Relaxed structures: P21/m Pt6Si5(001) on Pnma GeSe(100)

4 cells of Pt6Si5(001) on 5 of GeSe(100), with [100] along [011]; the film is strained by +3.7% and −3.9% in the plane and +0.3% along its normal. The learned potential PET-MAD placed the film on the substrate, for up to three pairs of terminations. DFT then relaxed up to 6 Å on each side of the interface, with the rest of the substrate held and the rest of the film rigid, and the same atoms of each slab alone.

The interface (50 Ge, 48 Pt, 50 Se and 40 Si atoms), relaxed in r2SCAN+rVV10:
188
Lattice="3.7854 4.5711 0 -11.3563 9.1422 0 0 0 53.76" pbc="T T F"
Ge -0.952 2.819 6.608
Ge -8.523 7.391 6.608
Ge -4.738 7.391 6.608
Ge -0.952 7.391 6.608
Ge -8.523 11.962 6.608
Se -2.842 4.536 6.82
Se 0.943 4.536 6.82
Se -10.413 9.107 6.82
Se -6.628 9.107 6.82
Se -2.842 9.107 6.82
Se -0.948 2.262 9.081
Se -4.734 6.833 9.081
Se -0.948 6.833 9.081
Se -8.519 11.404 9.081
Se -4.734 11.404 9.081
Ge -2.842 5.123 9.297
Ge 0.944 5.123 9.297
Ge -10.412 9.694 9.297
Ge -6.627 9.694 9.297
Ge -2.842 9.694 9.297
Ge -4.732 4.04 12.125
Ge -0.946 4.04 12.125
Ge 2.839 4.04 12.125
Ge -8.517 8.611 12.125
Ge -4.732 8.611 12.125
Se -2.839 2.337 12.393
Se 0.946 2.337 12.393
Se -6.625 6.908 12.393
Se -2.839 6.908 12.393
Se -6.625 11.479 12.393
Se -4.732 4.623 14.621
Se -0.946 4.623 14.621
Se 2.839 4.623 14.621
Se -8.517 9.194 14.621
Se -4.732 9.194 14.621
Ge 0.946 1.754 14.889
Ge -6.625 6.325 14.889
Ge -2.839 6.325 14.889
Ge 0.946 6.325 14.889
Ge -6.625 10.896 14.889
Ge -0.946 2.817 17.577
Ge -8.517 7.388 17.577
Ge -4.732 7.388 17.577
Ge -0.946 7.388 17.577
Ge -8.517 11.959 17.577
Se -2.839 4.519 17.845
Se 0.946 4.519 17.845
Se -10.41 9.091 17.845
Se -6.625 9.091 17.845
Se -2.839 9.091 17.845
Se -0.946 2.234 20.073
Se -4.732 6.805 20.073
Se -0.946 6.805 20.073
Se -8.517 11.376 20.073
Se -4.732 11.376 20.073
Ge -2.839 5.102 20.341
Ge 0.946 5.103 20.341
Ge -10.41 9.674 20.341
Ge -6.625 9.674 20.341
Ge -2.839 9.674 20.341
Ge -4.732 4.04 23.029
Ge -0.946 4.04 23.029
Ge 2.839 4.04 23.029
Ge -8.517 8.611 23.029
Ge -4.732 8.611 23.029
Se -2.839 2.337 23.297
Se 0.946 2.337 23.297
Se -6.625 6.908 23.297
Se -2.839 6.908 23.297
Se -6.625 11.479 23.297
Se -4.732 4.623 25.525
Se -0.946 4.623 25.525
Se 2.839 4.623 25.525
Se -8.517 9.194 25.525
Se -4.732 9.194 25.525
Ge 0.946 1.754 25.793
Ge -6.625 6.325 25.793
Ge -2.839 6.325 25.793
Ge 0.946 6.325 25.793
Ge -6.625 10.896 25.793
Ge -8.565 12.339 27.881
Ge -0.93 2.972 28.317
Ge -8.594 7.337 28.331
Se -10.356 9.154 28.498
Ge -0.798 7.508 28.588
Se -2.807 4.62 28.715
Se 0.965 4.668 28.741
Ge -4.734 7.24 28.803
Se -6.721 8.98 28.915
Se -2.894 8.988 29.029
Se -0.759 2.33 30.758
Se -5.035 11.431 30.842
Ge -10.533 9.559 31.076
Se -0.632 6.919 31.194
Se -4.994 6.813 31.308
Se -8.659 11.232 31.275
Ge 1.195 5.24 31.408
Ge -6.736 9.68 31.363
Ge -3.125 9.874 31.407
Ge -2.248 5.063 31.878
Pt -3.616 6.46 33.583
Pt -6.4 8.804 33.644
Pt -0.735 4.229 33.705
Pt -9.253 11.112 33.701
Pt 2.017 4.803 33.848
Pt -3.572 9.345 33.804
Pt -0.785 7.032 33.855
Si -10.78 9.331 33.875
Si -2.233 2.497 34.011
Si -5.049 4.703 34.049
Si -7.903 7.05 33.964
Pt -6.436 11.638 33.955
Si 0.842 3.297 35.305
Si -2.032 5.547 35.253
Si -4.799 7.875 35.257
Si -7.695 10.092 35.264
Pt -4.327 5.609 36.146
Pt -7.128 7.858 36.126
Pt -10.001 10.145 36.123
Pt -1.481 3.273 36.189
Si 2.517 5.313 36.177
Si -0.339 7.552 36.192
Si -3.185 9.848 36.176
Si -5.994 12.179 36.217
Pt 0.955 3.381 37.702
Pt -1.897 5.693 37.683
Pt -4.724 7.984 37.691
Pt -7.571 10.251 37.687
Pt 0.894 6.222 37.801
Pt -1.923 8.533 37.776
Pt -4.765 10.83 37.774
Pt -7.61 13.114 37.779
Si -1.344 3.469 38.61
Si -4.183 5.754 38.61
Si -7.022 8.04 38.61
Si -9.861 10.325 38.61
Si 1.986 4.639 39.489
Si -0.853 6.925 39.489
Si -3.692 9.21 39.489
Si -6.531 11.496 39.489
Pt 0.524 2.872 40.442
Pt -2.315 5.158 40.442
Pt -5.154 7.443 40.442
Pt -7.993 9.729 40.442
Pt -2.383 2.229 40.509
Pt -5.222 4.514 40.509
Pt -8.061 6.8 40.509
Pt -10.9 9.086 40.509
Si -0.066 5.034 41.459
Si -2.905 7.319 41.459
Si -5.744 9.605 41.459
Si -8.583 11.89 41.459
Si -0.524 1.632 42.339
Si -3.363 3.918 42.339
Si -6.202 6.203 42.339
Si -9.041 8.489 42.339
Pt 1.019 3.448 43.161
Pt -1.82 5.734 43.161
Pt -4.659 8.019 43.161
Pt -7.498 10.305 43.161
Pt 0.975 6.284 43.26
Pt -1.864 8.569 43.26
Pt -4.703 10.855 43.26
Pt -7.542 13.14 43.26
Pt -0.366 1.831 44.781
Pt -3.205 4.117 44.781
Si -0.653 4.322 44.793
Pt -6.044 6.403 44.781
Si -3.492 6.608 44.793
Pt -8.883 8.688 44.781
Si -6.331 8.893 44.793
Si -9.17 11.179 44.793
Si 1.057 6.379 45.701
Si -1.782 8.665 45.701
Si -4.621 10.95 45.701
Si -7.46 13.236 45.701
Si 0.294 2.563 47.103
Si -2.545 4.849 47.103
Pt -0.213 4.837 47.063
Si -5.384 7.134 47.103
Pt -3.052 7.122 47.063
Si -8.223 9.42 47.103
Pt -5.891 9.408 47.063
Pt -8.73 11.693 47.063
Pt 2.562 5.354 47.212
Pt -0.278 7.64 47.212
Pt -3.117 9.925 47.212
Pt -5.956 12.211 47.212

The strained slab of P21/m Pt6Si5(001) alone (48 Pt and 40 Si atoms), relaxed in r2SCAN+rVV10:
88
Lattice="3.7854 4.5711 0 -11.3563 9.1422 0 0 0 26.88" pbc="T T F"
Pt -0.621 4.332 6.75
Pt -3.46 6.618 6.75
Pt -6.299 8.903 6.75
Pt -9.138 11.189 6.75
Si -2.132 2.547 6.78
Si -4.971 4.833 6.78
Si -7.81 7.118 6.78
Si -10.649 9.404 6.78
Pt 2.165 4.853 6.854
Pt -0.674 7.139 6.854
Pt -3.513 9.424 6.854
Pt -6.352 11.71 6.854
Si 0.891 3.313 8.226
Si -1.948 5.599 8.226
Si -4.787 7.884 8.226
Si -7.626 10.17 8.226
Pt -1.49 3.271 9.149
Si 2.604 5.37 9.131
Pt -4.329 5.557 9.149
Si -0.235 7.655 9.131
Pt -7.168 7.843 9.149
Si -3.074 9.941 9.131
Pt -10.007 10.128 9.149
Si -5.913 12.226 9.131
Pt 0.948 3.382 10.646
Pt -1.891 5.668 10.646
Pt -4.731 7.954 10.646
Pt -7.57 10.239 10.646
Pt 0.903 6.221 10.766
Pt -1.936 8.507 10.766
Pt -4.775 10.792 10.766
Pt -7.614 13.078 10.766
Si -1.343 3.45 11.579
Si -4.182 5.735 11.579
Si -7.021 8.021 11.579
Si -9.86 10.306 11.579
Si 1.987 4.62 12.458
Si -0.853 6.905 12.458
Si -3.692 9.191 12.458
Si -6.531 11.476 12.458
Pt 0.524 2.853 13.411
Pt -2.315 5.139 13.411
Pt -5.154 7.424 13.411
Pt -7.993 9.71 13.411
Pt -2.383 2.21 13.477
Pt -5.222 4.495 13.477
Pt -8.061 6.781 13.477
Pt -10.9 9.066 13.477
Si -0.065 5.015 14.428
Si -2.904 7.3 14.428
Si -5.744 9.586 14.428
Si -8.583 11.871 14.428
Si -0.523 1.613 15.308
Si -3.362 3.898 15.308
Si -6.202 6.184 15.308
Si -9.041 8.47 15.308
Pt 1.02 3.429 16.13
Pt -1.819 5.714 16.13
Pt -4.659 8 16.13
Pt -7.497 10.286 16.13
Pt 0.975 6.265 16.229
Pt -1.864 8.55 16.229
Pt -4.703 10.836 16.229
Pt -7.542 13.121 16.229
Pt -0.366 1.812 17.75
Pt -3.205 4.098 17.75
Pt -6.044 6.383 17.75
Pt -8.883 8.669 17.75
Si -0.652 4.303 17.762
Si -3.491 6.589 17.762
Si -6.33 8.874 17.762
Si -9.169 11.16 17.762
Si 1.058 6.36 18.67
Si -1.781 8.646 18.67
Si -4.62 10.931 18.67
Si -7.459 13.217 18.67
Pt -0.213 4.817 20.032
Pt -3.052 7.103 20.032
Pt -5.891 9.389 20.032
Pt -8.73 11.674 20.032
Si 0.295 2.544 20.072
Si -2.544 4.83 20.072
Si -5.384 7.115 20.072
Si -8.223 9.401 20.072
Pt 2.562 5.335 20.181
Pt -0.277 7.621 20.181
Pt -3.116 9.906 20.181
Pt -5.955 12.192 20.181

The interface (50 Ge, 48 Pt, 50 Se and 40 Si atoms), relaxed in r2SCAN+rVV10:
188
Lattice="3.7854 4.5711 0 -11.3563 9.1422 0 0 0 56" pbc="T T F"
Ge -0.952 2.819 7.497
Ge -8.523 7.391 7.497
Ge -4.738 7.391 7.497
Ge -0.952 7.391 7.497
Ge -8.523 11.962 7.497
Se -2.842 4.536 7.709
Se 0.943 4.536 7.709
Se -10.413 9.107 7.709
Se -6.628 9.107 7.709
Se -2.842 9.107 7.709
Se -0.948 2.262 9.97
Se -4.734 6.833 9.97
Se -0.948 6.833 9.97
Se -8.519 11.404 9.97
Se -4.734 11.404 9.97
Ge -2.842 5.123 10.186
Ge 0.944 5.123 10.186
Ge -10.412 9.694 10.186
Ge -6.627 9.694 10.186
Ge -2.842 9.694 10.186
Ge -4.732 4.04 13.014
Ge -0.946 4.04 13.014
Ge 2.839 4.04 13.014
Ge -8.517 8.611 13.014
Ge -4.732 8.611 13.014
Se -2.839 2.337 13.281
Se 0.946 2.337 13.281
Se -6.625 6.908 13.281
Se -2.839 6.908 13.281
Se -6.625 11.479 13.281
Se -4.732 4.623 15.51
Se -0.946 4.623 15.51
Se 2.839 4.623 15.51
Se -8.517 9.194 15.51
Se -4.732 9.194 15.51
Ge 0.946 1.754 15.778
Ge -6.625 6.325 15.778
Ge -2.839 6.325 15.778
Ge 0.946 6.325 15.778
Ge -6.625 10.896 15.778
Ge -0.946 2.817 18.466
Ge -8.517 7.388 18.466
Ge -4.732 7.388 18.466
Ge -0.946 7.388 18.466
Ge -8.517 11.959 18.466
Se -2.839 4.519 18.734
Se 0.946 4.519 18.734
Se -10.41 9.091 18.734
Se -6.625 9.091 18.734
Se -2.839 9.091 18.734
Se -0.946 2.234 20.962
Se -4.732 6.805 20.962
Se -0.946 6.805 20.962
Se -8.517 11.376 20.962
Se -4.732 11.376 20.962
Ge -2.839 5.102 21.23
Ge 0.946 5.103 21.23
Ge -10.41 9.674 21.23
Ge -6.625 9.674 21.23
Ge -2.839 9.674 21.23
Ge -4.732 4.04 23.918
Ge -0.946 4.04 23.918
Ge 2.839 4.04 23.918
Ge -8.517 8.611 23.918
Ge -4.732 8.611 23.918
Se -2.839 2.337 24.186
Se 0.946 2.337 24.186
Se -6.625 6.908 24.186
Se -2.839 6.908 24.186
Se -6.625 11.479 24.186
Se -4.732 4.623 26.414
Se -0.946 4.623 26.414
Se 2.839 4.623 26.414
Se -8.517 9.194 26.414
Se -4.732 9.194 26.414
Ge 0.946 1.754 26.682
Ge -6.625 6.325 26.682
Ge -2.839 6.325 26.682
Ge 0.946 6.325 26.682
Ge -6.625 10.896 26.682
Ge -0.805 2.904 29.139
Ge -0.927 7.479 29.227
Ge -4.578 7.63 29.213
Ge -8.536 11.947 29.385
Se -2.779 4.536 29.529
Ge -8.268 7.383 29.509
Se 1.009 4.498 29.716
Se -6.561 9.129 29.687
Se -2.678 9.207 29.702
Se -10.324 8.971 29.862
Se -0.957 2.385 31.654
Se -0.873 6.859 31.768
Se -4.596 6.988 31.769
Ge -2.765 5.304 31.917
Se -8.583 11.457 31.9
Ge -10.52 9.937 32.147
Se -4.626 11.005 32.177
Ge -6.799 9.767 32.588
Ge 1.021 5.474 32.738
Ge -3.28 8.897 32.843
Si -2.953 4.7 34.354
Si -5.676 6.959 34.5
Pt -10.847 9.327 34.472
Pt -5.301 4.667 34.627
Pt -8.028 7.022 34.582
Pt -2.468 2.443 34.724
Si -0.127 2.456 34.734
Si -8.543 9.28 34.822
Pt 1.388 4.182 34.934
Pt -7.073 11.039 35.024
Pt -1.528 6.394 35.143
Pt -4.363 8.737 35.12
Pt -9.63 10.927 36.52
Pt -1.091 4.017 36.618
Pt -4.007 6.276 36.577
Pt -6.822 8.573 36.6
Si -2.502 8.052 36.745
Si -8.145 12.665 36.664
Si 0.392 5.78 36.763
Si -5.351 10.383 36.761
Pt -1.044 1.198 36.908
Pt -3.941 3.488 36.933
Pt -6.802 5.776 36.947
Pt -9.603 8.099 36.908
Si 0.154 2.676 38.295
Si -2.69 4.939 38.287
Si -5.526 7.211 38.3
Si -8.376 9.544 38.304
Pt -0.358 4.965 39.094
Pt -3.183 7.21 39.072
Pt -6.028 9.496 39.078
Pt -8.882 11.793 39.077
Si 2.262 5.221 39.184
Si -0.567 7.524 39.2
Si -3.413 9.79 39.205
Si -6.255 12.085 39.188
Pt 0.054 2.558 40.688
Pt -2.785 4.844 40.688
Pt -5.624 7.129 40.688
Pt -8.463 9.415 40.688
Pt 1.014 6.556 40.78
Pt -1.825 8.842 40.78
Pt -4.665 11.127 40.78
Pt -7.504 13.413 40.78
Si -0.5 4.755 41.592
Si -3.34 7.041 41.592
Si -6.179 9.326 41.592
Si -9.018 11.612 41.592
Si -0.991 1.3 42.471
Si -3.83 3.585 42.471
Si -6.669 5.871 42.471
Si -9.508 8.156 42.471
Pt 0.471 3.066 43.423
Pt -2.368 5.352 43.423
Pt -5.207 7.637 43.423
Pt -8.046 9.923 43.423
Pt 0.539 5.995 43.49
Pt -2.3 8.281 43.49
Pt -5.139 10.566 43.49
Pt -7.978 12.852 43.49
Si -1.755 3.219 44.454
Si -4.595 5.505 44.454
Si -7.434 7.79 44.454
Si -10.273 10.076 44.454
Si 1.517 4.303 45.369
Si -1.322 6.588 45.369
Si -4.161 8.874 45.369
Si -7 11.16 45.369
Pt 0.971 6.517 46.141
Pt -1.868 8.803 46.141
Pt -4.707 11.088 46.141
Pt -7.546 13.374 46.141
Pt 0.039 2.574 46.213
Pt -2.8 4.86 46.213
Pt -5.639 7.145 46.213
Pt -8.478 9.431 46.213
Si -1.22 3.892 47.883
Pt 1.456 4.21 47.92
Si -4.059 6.177 47.883
Pt -1.383 6.496 47.92
Si -6.899 8.463 47.883
Pt -4.222 8.781 47.92
Si -9.738 10.748 47.883
Pt -7.061 11.067 47.92
Si 1.008 6.563 48.518
Si -1.831 8.849 48.518
Si -4.67 11.134 48.518
Si -7.51 13.42 48.518

The strained slab of P21/m Pt6Si5(001) alone (48 Pt and 40 Si atoms), relaxed in r2SCAN+rVV10:
88
Lattice="3.7854 4.5711 0 -11.3563 9.1422 0 0 0 28" pbc="T T F"
Si -0.117 2.388 6.976
Si -2.956 4.673 6.976
Si -5.795 6.959 6.976
Si -8.634 9.244 6.976
Pt -2.447 2.405 7.125
Pt -5.286 4.69 7.125
Pt -8.125 6.975 7.125
Pt -10.964 9.261 7.125
Pt 1.35 4.105 7.548
Pt -1.489 6.39 7.548
Pt -4.328 8.676 7.548
Pt -7.167 10.961 7.548
Pt -1.135 3.958 9.027
Pt -3.974 6.244 9.027
Pt -6.813 8.529 9.027
Pt -9.652 10.815 9.027
Si 0.355 5.733 9.124
Si -2.484 8.019 9.124
Si -5.323 10.304 9.124
Si -8.162 12.59 9.124
Pt -1.081 1.161 9.401
Pt -3.92 3.446 9.401
Pt -6.759 5.732 9.401
Pt -9.598 8.017 9.401
Si 0.153 2.642 10.746
Si -2.686 4.928 10.746
Si -5.525 7.213 10.746
Si -8.365 9.499 10.746
Pt -0.36 4.914 11.518
Pt -3.199 7.199 11.518
Pt -6.038 9.485 11.518
Pt -8.877 11.77 11.518
Si 2.276 5.214 11.659
Si -0.563 7.499 11.659
Si -3.402 9.785 11.659
Si -6.241 12.07 11.659
Pt 0.046 2.522 13.143
Pt -2.793 4.808 13.143
Pt -5.632 7.093 13.143
Pt -8.472 9.379 13.143
Pt 1.005 6.52 13.236
Pt -1.834 8.806 13.236
Pt -4.673 11.091 13.236
Pt -7.512 13.377 13.236
Si -0.509 4.719 14.047
Si -3.348 7.005 14.047
Si -6.187 9.29 14.047
Si -9.026 11.576 14.047
Si -0.999 1.264 14.926
Si -3.839 3.549 14.926
Si -6.678 5.835 14.926
Si -9.517 8.12 14.926
Pt 0.463 3.03 15.878
Pt -2.376 5.316 15.878
Pt 0.531 5.959 15.945
Pt -5.215 7.601 15.878
Pt -2.308 8.245 15.945
Pt -8.054 9.887 15.878
Pt -5.147 10.53 15.945
Pt -7.987 12.816 15.945
Si -1.764 3.183 16.909
Si -4.603 5.469 16.909
Si -7.442 7.754 16.909
Si -10.281 10.04 16.909
Si 1.509 4.267 17.824
Si -1.33 6.553 17.824
Si -4.169 8.838 17.824
Si -7.008 11.124 17.824
Pt 0.963 6.481 18.596
Pt -1.876 8.767 18.596
Pt -4.715 11.053 18.596
Pt -7.555 13.338 18.596
Pt 0.031 2.538 18.668
Pt -2.808 4.824 18.668
Pt -5.647 7.109 18.668
Pt -8.486 9.395 18.668
Si -1.229 3.856 20.338
Si -4.068 6.141 20.338
Si -6.907 8.427 20.338
Si -9.746 10.713 20.338
Pt 1.448 4.174 20.375
Pt -1.392 6.46 20.375
Pt -4.231 8.745 20.375
Pt -7.07 11.031 20.375
Si 0.999 6.527 20.974
Si -1.84 8.813 20.974
Si -4.679 11.098 20.974
Si -7.518 13.384 20.974

The interface (50 Ge, 48 Pt, 50 Se and 40 Si atoms), relaxed in r2SCAN+rVV10:
188
Lattice="3.7854 4.5711 0 -11.3563 9.1422 0 0 0 56" pbc="T T F"
Ge -0.952 2.819 7.494
Ge -8.523 7.391 7.494
Ge -4.738 7.391 7.494
Ge -0.952 7.391 7.494
Ge -8.523 11.962 7.494
Se -2.842 4.536 7.706
Se 0.943 4.536 7.706
Se -10.413 9.107 7.706
Se -6.628 9.107 7.706
Se -2.842 9.107 7.706
Se -0.948 2.262 9.967
Se -4.734 6.833 9.967
Se -0.948 6.833 9.967
Se -8.519 11.404 9.967
Se -4.734 11.404 9.967
Ge -2.842 5.123 10.183
Ge 0.944 5.123 10.183
Ge -10.412 9.694 10.183
Ge -6.627 9.694 10.183
Ge -2.842 9.694 10.183
Ge -4.732 4.04 13.01
Ge -0.946 4.04 13.01
Ge 2.839 4.04 13.01
Ge -8.517 8.611 13.01
Ge -4.732 8.611 13.01
Se -2.839 2.337 13.278
Se 0.946 2.337 13.278
Se -6.625 6.908 13.278
Se -2.839 6.908 13.278
Se -6.625 11.479 13.278
Se -4.732 4.623 15.507
Se -0.946 4.623 15.507
Se 2.839 4.623 15.507
Se -8.517 9.194 15.507
Se -4.732 9.194 15.507
Ge 0.946 1.754 15.774
Ge -6.625 6.325 15.774
Ge -2.839 6.325 15.774
Ge 0.946 6.325 15.774
Ge -6.625 10.896 15.774
Ge -0.946 2.817 18.462
Ge -8.517 7.388 18.462
Ge -4.732 7.388 18.462
Ge -0.946 7.388 18.462
Ge -8.517 11.959 18.462
Se -2.839 4.519 18.73
Se 0.946 4.519 18.73
Se -10.41 9.091 18.73
Se -6.625 9.091 18.73
Se -2.839 9.091 18.73
Se -0.946 2.234 20.959
Se -4.732 6.805 20.959
Se -0.946 6.805 20.959
Se -8.517 11.376 20.959
Se -4.732 11.376 20.959
Ge -2.839 5.102 21.226
Ge 0.946 5.103 21.226
Ge -10.41 9.674 21.226
Ge -6.625 9.674 21.226
Ge -2.839 9.674 21.226
Ge -4.732 4.04 23.915
Ge -0.946 4.04 23.915
Ge 2.839 4.04 23.915
Ge -8.517 8.611 23.915
Ge -4.732 8.611 23.915
Se -2.839 2.337 24.182
Se 0.946 2.337 24.182
Se -6.625 6.908 24.182
Se -2.839 6.908 24.182
Se -6.625 11.479 24.182
Se -4.732 4.623 26.411
Se -0.946 4.623 26.411
Se 2.839 4.623 26.411
Se -8.517 9.194 26.411
Se -4.732 9.194 26.411
Ge 0.946 1.754 26.679
Ge -6.625 6.325 26.679
Ge -2.839 6.325 26.679
Ge 0.946 6.325 26.679
Ge -6.625 10.896 26.679
Ge -0.928 2.882 29.327
Ge -8.297 7.591 29.333
Ge -4.673 7.611 29.274
Ge -8.562 11.859 29.443
Ge -0.812 7.427 29.46
Se -2.653 9.218 29.61
Se 0.973 4.435 29.696
Se -10.443 9.007 29.736
Se -6.526 9.248 29.663
Se -2.774 4.575 29.858
Se -4.559 7.148 31.827
Se -1.034 2.376 31.871
Ge -6.321 5.384 32.017
Se -8.285 6.87 32.018
Se -0.861 6.922 32.011
Se -8.614 11.302 31.992
Ge -10.576 9.869 32.103
Ge -2.806 5.447 32.31
Ge 0.94 5.217 32.577
Ge -7.143 9.241 32.893
Si -5.564 4.553 34.404
Si -10.761 9.138 34.503
Si -2.138 2.643 34.619
Si -8.024 6.781 34.551
Pt -3.224 4.87 34.671
Pt -8.43 9.084 35.108
Pt 0.185 2.364 35.243
Pt -5.658 6.809 35.236
Si -8.473 11.865 35.151
Si -2.932 7.244 35.255
Si -5.623 9.501 35.339
Si 0.27 4.939 35.353
Pt -1.317 6.096 36.678
Pt -7.025 10.798 36.823
Pt -5.054 4.458 36.89
Pt -4.145 8.419 36.948
Pt -10.695 9.126 36.946
Pt -2.205 2.142 36.962
Pt 1.72 3.819 36.97
Pt -7.929 6.792 36.988
Si -2.758 4.397 37.554
Si -8.431 9.029 37.73
Si 0.091 2.156 37.752
Si -5.623 6.663 37.762
Si -2.318 7.791 38.617
Si 0.484 5.497 38.664
Si -5.183 10.075 38.652
Si -7.954 12.389 38.676
Pt -1.76 2.687 39.625
Pt -4.609 4.984 39.602
Pt -1.747 5.645 39.555
Pt -7.434 7.274 39.641
Pt -10.261 9.566 39.64
Pt -7.395 10.215 39.635
Pt 1.104 3.368 39.671
Pt -4.562 7.93 39.663
Si 2.608 5.107 40.598
Si -0.231 7.393 40.598
Si -3.07 9.678 40.598
Si -5.909 11.964 40.598
Si -0.719 3.938 41.478
Si -3.558 6.223 41.478
Si -6.397 8.509 41.478
Si -9.236 10.794 41.478
Pt -2.232 2.135 42.289
Pt -5.071 4.42 42.289
Pt -7.91 6.706 42.289
Pt -10.749 8.992 42.289
Pt 1.565 3.849 42.382
Pt -1.274 6.135 42.382
Pt -4.113 8.42 42.382
Pt -6.953 10.706 42.382
Si -0.671 1.158 43.886
Si -3.51 3.443 43.886
Si -6.349 5.729 43.886
Si -9.188 8.014 43.886
Pt -0.896 3.727 44
Pt -3.735 6.012 44
Pt -6.574 8.298 44
Pt -9.413 10.584 44
Si 1.426 3.701 44.791
Si -1.413 5.987 44.791
Si -4.252 8.272 44.791
Si -7.091 10.558 44.791
Pt 2.666 5.181 46.132
Pt -0.173 7.466 46.132
Pt -3.012 9.752 46.132
Pt -5.852 12.037 46.132
Si -1.607 2.898 46.428
Si -4.446 5.183 46.428
Si -7.285 7.469 46.428
Si -10.124 9.754 46.428
Pt -0.118 4.668 46.505
Pt -2.957 6.954 46.505
Pt -5.796 9.239 46.505
Pt -8.635 11.525 46.505
Pt 0.24 2.252 47.98
Pt -2.599 4.538 47.98
Pt -5.438 6.823 47.98
Pt -8.277 9.109 47.98
Pt 1.208 6.261 48.426
Pt -1.631 8.547 48.426
Pt -4.47 10.832 48.426
Pt -7.31 13.118 48.426
Si 1.71 3.984 48.496
Si -1.129 6.27 48.496
Si -3.968 8.555 48.496
Si -6.807 10.841 48.496

The strained slab of P21/m Pt6Si5(001) alone (48 Pt and 40 Si atoms), relaxed in r2SCAN+rVV10:
88
Lattice="3.7854 4.5711 0 -11.3563 9.1422 0 0 0 28" pbc="T T F"
Si -2.27 2.065 7.034
Si -5.111 4.349 7.035
Si -7.951 6.634 7.035
Si -10.788 8.921 7.035
Pt 0.084 2.101 7.637
Pt -2.756 4.386 7.637
Pt -5.595 6.672 7.637
Pt -8.432 8.957 7.637
Si 0.014 4.767 7.657
Si -2.83 7.048 7.652
Si -5.668 9.335 7.655
Si -8.507 11.62 7.652
Pt 1.577 3.768 9.276
Pt -1.266 6.056 9.275
Pt -4.103 8.339 9.274
Pt -6.944 10.627 9.276
Pt -2.222 2.118 9.441
Pt -5.061 4.405 9.441
Pt -7.9 6.69 9.441
Pt -10.738 8.976 9.441
Si 0.082 2.066 10.185
Si -2.757 4.351 10.185
Si -5.596 6.637 10.185
Si -8.435 8.922 10.185
Si 0.495 5.443 11.118
Si -2.344 7.729 11.118
Si -5.183 10.014 11.118
Si -8.022 12.3 11.118
Pt -1.779 2.653 12.101
Pt 1.098 3.312 12.093
Pt -4.618 4.939 12.101
Pt -1.741 5.598 12.093
Pt -7.457 7.224 12.101
Pt -4.58 7.883 12.093
Pt -10.297 9.51 12.101
Pt -7.419 10.169 12.093
Si 2.591 5.057 13.067
Si -0.248 7.342 13.067
Si -3.087 9.628 13.067
Si -5.926 11.913 13.067
Si -0.736 3.887 13.947
Si -3.575 6.173 13.947
Si -6.414 8.458 13.947
Si -9.253 10.744 13.947
Pt -2.248 2.085 14.759
Pt -5.088 4.37 14.759
Pt -7.927 6.656 14.759
Pt -10.766 8.941 14.759
Pt 1.548 3.799 14.851
Pt -1.291 6.084 14.851
Pt -4.13 8.37 14.851
Pt -6.97 10.655 14.851
Si -0.688 1.107 16.355
Si -3.527 3.393 16.355
Si -6.366 5.678 16.355
Si -9.205 7.964 16.355
Pt -0.913 3.676 16.47
Pt -3.752 5.962 16.47
Pt -6.591 8.248 16.47
Pt -9.43 10.533 16.47
Si 1.409 3.651 17.26
Si -1.43 5.936 17.26
Si -4.269 8.222 17.26
Si -7.108 10.507 17.26
Pt 2.649 5.13 18.601
Pt -0.19 7.416 18.601
Pt -3.029 9.701 18.601
Pt -5.869 11.987 18.601
Si -1.624 2.847 18.898
Si -4.463 5.133 18.898
Si -7.302 7.418 18.898
Si -10.141 9.704 18.898
Pt -0.135 4.618 18.974
Pt -2.974 6.904 18.974
Pt -5.813 9.189 18.974
Pt -8.652 11.475 18.974
Pt 0.223 2.202 20.449
Pt -2.616 4.487 20.449
Pt -5.455 6.773 20.449
Pt -8.294 9.058 20.449
Pt 1.191 6.211 20.895
Pt -1.648 8.496 20.895
Pt -4.487 10.782 20.895
Pt -7.327 13.068 20.895
Si 1.693 3.934 20.966
Si -1.146 6.219 20.966
Si -3.985 8.505 20.966
Si -6.824 10.79 20.966
